Relaxed structures from a DFT study of AlF3 adsorbed on Mo(321)

They can include metastable forms and reference structures, such as a clean host or a free molecule. Learned potentials proposed many of the starting structures, and made any amorphous part.

A slab (AlF3Mo66), relaxed in rev-vdW-DF2 with the first 30 atoms held:
70
Lattice="9.9571 0 0 -1.9914 11.1768 0 0 0 25" pbc="T T F"
Mo 0 0 6
Mo 7.966 1.863 6
Mo 5.974 3.726 6
Mo 3.983 5.588 6
Mo 1.991 7.451 6
Mo 0 9.314 6
Mo 2.987 0.532 6.841
Mo 0.996 2.395 6.841
Mo 8.961 4.258 6.841
Mo 6.97 6.121 6.841
Mo 4.978 7.983 6.841
Mo 2.987 9.846 6.841
Mo 5.974 1.065 7.683
Mo 3.983 2.927 7.683
Mo 1.991 4.79 7.683
Mo 0 6.653 7.683
Mo 7.966 8.516 7.683
Mo 5.974 10.379 7.683
Mo 8.961 1.597 8.525
Mo 6.97 3.46 8.525
Mo 4.978 5.322 8.525
Mo 2.987 7.185 8.525
Mo 0.996 9.048 8.525
Mo -0.996 10.911 8.525
Mo 3.983 0.266 9.366
Mo 1.991 2.129 9.366
Mo 0 3.992 9.366
Mo 7.966 5.854 9.366
Mo 5.974 7.717 9.366
Mo 3.983 9.58 9.366
Mo 6.991 0.79 10.216
Mo 4.992 2.651 10.219
Mo 3.008 4.509 10.205
Mo 1.022 6.382 10.216
Mo -0.971 8.242 10.218
Mo 6.991 10.107 10.214
Mo 0.047 1.307 11.073
Mo 8.006 3.161 11.061
Mo 6.017 5.022 11.075
Mo 4.029 6.886 11.076
Mo 2.033 8.757 11.066
Mo 0.045 10.622 11.076
Mo 3.02 1.849 11.922
Mo 1.02 3.711 11.872
Mo -0.964 5.572 11.897
Mo 7.008 7.436 11.906
Mo 5.015 9.287 11.899
Mo 3.016 11.152 11.909
Mo 8 0.505 12.771
Mo 5.998 2.357 12.773
Mo 3.992 4.24 12.803
Mo 2.002 6.104 12.751
Mo 0.019 7.971 12.771
Mo 7.999 9.83 12.763
Mo 0.994 1.108 13.491
Mo 8.945 2.937 13.469
Mo 6.95 4.789 13.473
Mo 4.947 6.662 13.502
Mo 2.955 8.524 13.475
Mo 0.982 10.411 13.492
Mo -0.048 5.315 14.206
Mo 7.943 7.166 14.223
Mo 5.959 9.014 14.219
Mo 3.976 10.862 14.229
Mo 4.074 1.547 14.301
Mo 1.94 3.473 14.267
Al 4.398 4.326 15.534
F 4.636 2.626 16.086
F 2.682 4.309 16.115
F 5.282 5.323 16.556

A slab (AlF3Mo66), relaxed in rev-vdW-DF2 with the first 30 atoms held:
70
Lattice="9.9571 0 0 -1.9914 11.1768 0 0 0 25" pbc="T T F"
Mo 0 0 6
Mo 7.966 1.863 6
Mo 5.974 3.726 6
Mo 3.983 5.588 6
Mo 1.991 7.451 6
Mo 0 9.314 6
Mo 2.987 0.532 6.841
Mo 0.996 2.395 6.841
Mo 8.961 4.258 6.841
Mo 6.97 6.121 6.841
Mo 4.978 7.983 6.841
Mo 2.987 9.846 6.841
Mo 5.974 1.065 7.683
Mo 3.983 2.927 7.683
Mo 1.991 4.79 7.683
Mo 0 6.653 7.683
Mo 7.966 8.516 7.683
Mo 5.974 10.379 7.683
Mo 8.961 1.597 8.525
Mo 6.97 3.46 8.525
Mo 4.978 5.322 8.525
Mo 2.987 7.185 8.525
Mo 0.996 9.048 8.525
Mo -0.996 10.911 8.525
Mo 3.983 0.266 9.366
Mo 1.991 2.129 9.366
Mo 0 3.992 9.366
Mo 7.966 5.854 9.366
Mo 5.974 7.717 9.366
Mo 3.983 9.58 9.366
Mo 6.991 0.783 10.204
Mo 5.005 2.657 10.216
Mo 3.012 4.517 10.218
Mo 1.017 6.382 10.214
Mo -0.974 8.242 10.216
Mo 6.984 10.102 10.219
Mo 0.043 1.296 11.075
Mo 8.012 3.16 11.076
Mo 6.016 5.032 11.066
Mo 4.027 6.897 11.075
Mo 2.038 8.758 11.073
Mo 0.04 10.612 11.061
Mo 3.019 1.847 11.897
Mo 1.033 3.71 11.906
Mo -0.96 5.562 11.899
Mo 6.999 7.426 11.909
Mo 5.011 9.3 11.922
Mo 3.012 11.162 11.872
Mo 7.974 0.515 12.802
Mo 5.984 2.378 12.751
Mo 4.002 4.245 12.771
Mo 2.025 6.105 12.763
Mo 0.034 7.957 12.771
Mo 7.989 9.808 12.773
Mo 0.975 1.063 13.474
Mo 8.93 2.937 13.501
Mo 6.938 4.798 13.475
Mo 4.965 6.685 13.492
Mo 2.985 8.559 13.491
Mo 0.979 10.388 13.47
Mo 3.935 1.589 14.206
Mo 1.969 3.441 14.223
Mo -0.015 5.289 14.219
Mo 7.959 7.136 14.229
Mo 6.064 8.997 14.301
Mo 3.932 10.925 14.268
Al 8.386 0.596 15.531
F 6.67 0.585 16.113
F 6.627 10.072 16.086
F 9.28 1.588 16.549

A slab (AlF3Mo66), relaxed in rev-vdW-DF2 with the first 30 atoms held:
70
Lattice="9.9571 0 0 -1.9914 11.1768 0 0 0 25" pbc="T T F"
Mo 0 0 6
Mo 7.966 1.863 6
Mo 5.974 3.726 6
Mo 3.983 5.588 6
Mo 1.991 7.451 6
Mo 0 9.314 6
Mo 2.987 0.532 6.841
Mo 0.996 2.395 6.841
Mo 8.961 4.258 6.841
Mo 6.97 6.121 6.841
Mo 4.978 7.983 6.841
Mo 2.987 9.846 6.841
Mo 5.974 1.065 7.683
Mo 3.983 2.927 7.683
Mo 1.991 4.79 7.683
Mo 0 6.653 7.683
Mo 7.966 8.516 7.683
Mo 5.974 10.379 7.683
Mo 8.961 1.597 8.525
Mo 6.97 3.46 8.525
Mo 4.978 5.322 8.525
Mo 2.987 7.185 8.525
Mo 0.996 9.048 8.525
Mo -0.996 10.911 8.525
Mo 3.983 0.266 9.366
Mo 1.991 2.129 9.366
Mo 0 3.992 9.366
Mo 7.966 5.854 9.366
Mo 5.974 7.717 9.366
Mo 3.983 9.58 9.366
Mo 6.984 0.788 10.219
Mo 5 2.646 10.204
Mo 3.014 4.519 10.216
Mo 1.02 6.38 10.218
Mo -0.974 8.245 10.214
Mo 6.991 10.104 10.216
Mo 0.04 1.298 11.061
Mo 8.009 3.159 11.074
Mo 6.021 5.023 11.076
Mo 4.024 6.894 11.066
Mo 2.036 8.76 11.076
Mo 0.047 10.621 11.073
Mo 3.012 1.848 11.872
Mo 1.027 3.71 11.897
Mo -0.958 5.573 11.906
Mo 7.006 7.424 11.899
Mo 5.008 9.289 11.909
Mo 3.02 11.163 11.922
Mo 7.99 0.494 12.773
Mo 5.983 2.378 12.803
Mo 3.993 4.241 12.751
Mo 2.01 6.108 12.771
Mo 0.034 7.968 12.763
Mo 8 9.82 12.771
Mo 0.979 1.074 13.47
Mo 8.942 2.926 13.473
Mo 6.939 4.799 13.501
Mo 4.947 6.661 13.475
Mo 2.973 8.548 13.492
Mo 0.993 10.422 13.49
Mo 1.944 3.452 14.206
Mo -0.022 5.304 14.223
Mo 7.95 7.152 14.219
Mo 5.968 8.999 14.229
Mo 3.932 1.61 14.267
Mo 4.073 10.86 14.301
Al 6.392 2.462 15.532
F 6.63 0.763 16.086
F 4.676 2.446 16.114
F 7.276 3.461 16.551

A slab (AlF3Mo66), relaxed in rev-vdW-DF2 with the first 30 atoms held:
70
Lattice="9.9571 0 0 -1.9914 11.1768 0 0 0 25" pbc="T T F"
Mo 0 0 6
Mo 7.966 1.863 6
Mo 5.974 3.726 6
Mo 3.983 5.588 6
Mo 1.991 7.451 6
Mo 0 9.314 6
Mo 2.987 0.532 6.841
Mo 0.996 2.395 6.841
Mo 8.961 4.258 6.841
Mo 6.97 6.121 6.841
Mo 4.978 7.983 6.841
Mo 2.987 9.846 6.841
Mo 5.974 1.065 7.683
Mo 3.983 2.927 7.683
Mo 1.991 4.79 7.683
Mo 0 6.653 7.683
Mo 7.966 8.516 7.683
Mo 5.974 10.379 7.683
Mo 8.961 1.597 8.525
Mo 6.97 3.46 8.525
Mo 4.978 5.322 8.525
Mo 2.987 7.185 8.525
Mo 0.996 9.048 8.525
Mo -0.996 10.911 8.525
Mo 3.983 0.266 9.366
Mo 1.991 2.129 9.366
Mo 0 3.992 9.366
Mo 7.966 5.854 9.366
Mo 5.974 7.717 9.366
Mo 3.983 9.58 9.366
Mo 6.988 0.787 10.218
Mo 4.999 2.647 10.199
Mo 3.01 4.518 10.214
Mo 1.018 6.379 10.217
Mo -0.974 8.245 10.214
Mo 6.993 10.107 10.217
Mo 0.04 1.306 11.076
Mo 8.016 3.155 11.079
Mo 6.019 5.024 11.068
Mo 4.024 6.894 11.063
Mo 2.032 8.759 11.072
Mo 0.045 10.624 11.075
Mo 3.018 1.852 11.886
Mo 1.026 3.706 11.909
Mo -0.959 5.564 11.906
Mo 7.009 7.43 11.893
Mo 5.013 9.285 11.903
Mo 3.014 11.157 11.915
Mo 3.994 4.242 12.748
Mo 7.99 0.492 12.778
Mo 5.983 2.37 12.77
Mo 2.01 6.108 12.769
Mo 0.03 7.969 12.763
Mo 8.004 9.826 12.773
Mo 0.993 1.081 13.482
Mo 8.931 2.922 13.531
Mo 6.929 4.812 13.465
Mo 4.944 6.665 13.475
Mo 2.966 8.534 13.491
Mo 0.998 10.428 13.488
Mo 1.97 3.453 14.217
Mo -0.015 5.315 14.218
Mo 7.944 7.158 14.215
Mo 5.975 8.981 14.229
Mo 3.958 1.646 14.286
Mo 4.048 10.812 14.279
Al 6.593 2.239 15.397
F 6.634 0.585 16.118
F 4.979 2.537 16.098
F 7.994 2.968 16.054

A slab (AlF3Mo66), relaxed in rev-vdW-DF2 with the first 30 atoms held:
70
Lattice="9.9571 0 0 -1.9914 11.1768 0 0 0 25" pbc="T T F"
Mo 0 0 6
Mo 7.966 1.863 6
Mo 5.974 3.726 6
Mo 3.983 5.588 6
Mo 1.991 7.451 6
Mo 0 9.314 6
Mo 2.987 0.532 6.841
Mo 0.996 2.395 6.841
Mo 8.961 4.258 6.841
Mo 6.97 6.121 6.841
Mo 4.978 7.983 6.841
Mo 2.987 9.846 6.841
Mo 5.974 1.065 7.683
Mo 3.983 2.927 7.683
Mo 1.991 4.79 7.683
Mo 0 6.653 7.683
Mo 7.966 8.516 7.683
Mo 5.974 10.379 7.683
Mo 8.961 1.597 8.525
Mo 6.97 3.46 8.525
Mo 4.978 5.322 8.525
Mo 2.987 7.185 8.525
Mo 0.996 9.048 8.525
Mo -0.996 10.911 8.525
Mo 3.983 0.266 9.366
Mo 1.991 2.129 9.366
Mo 0 3.992 9.366
Mo 7.966 5.854 9.366
Mo 5.974 7.717 9.366
Mo 3.983 9.58 9.366
Mo 6.992 0.793 10.214
Mo 5 2.653 10.216
Mo 3.001 4.514 10.219
Mo 1.017 6.372 10.204
Mo -0.969 8.245 10.216
Mo 6.994 10.105 10.218
Mo 0.044 1.308 11.076
Mo 8.012 3.17 11.074
Mo 6.015 5.024 11.061
Mo 4.026 6.885 11.074
Mo 2.038 8.749 11.076
Mo 0.041 10.62 11.066
Mo 3.017 1.838 11.909
Mo 1.028 3.712 11.922
Mo -0.971 5.574 11.872
Mo 7.002 7.435 11.898
Mo 5.016 9.298 11.906
Mo 3.023 11.15 11.899
Mo 7.999 0.516 12.763
Mo 6.009 2.368 12.772
Mo 4.006 4.22 12.772
Mo 2.001 6.103 12.801
Mo 0.011 7.967 12.751
Mo 7.984 9.834 12.773
Mo 0.981 1.096 13.492
Mo 8.959 2.971 13.49
Mo 6.954 4.799 13.47
Mo 4.96 6.652 13.474
Mo 2.956 8.526 13.499
Mo 0.963 10.388 13.476
Mo 3.976 1.548 14.229
Mo 7.92 7.177 14.206
Mo 5.95 9.029 14.224
Mo 3.967 10.877 14.22
Mo 2.081 3.407 14.299
Mo -0.049 5.337 14.269
Al 2.419 6.181 15.525
F 2.65 4.481 16.084
F 0.703 6.173 16.11
F 3.314 7.169 16.546
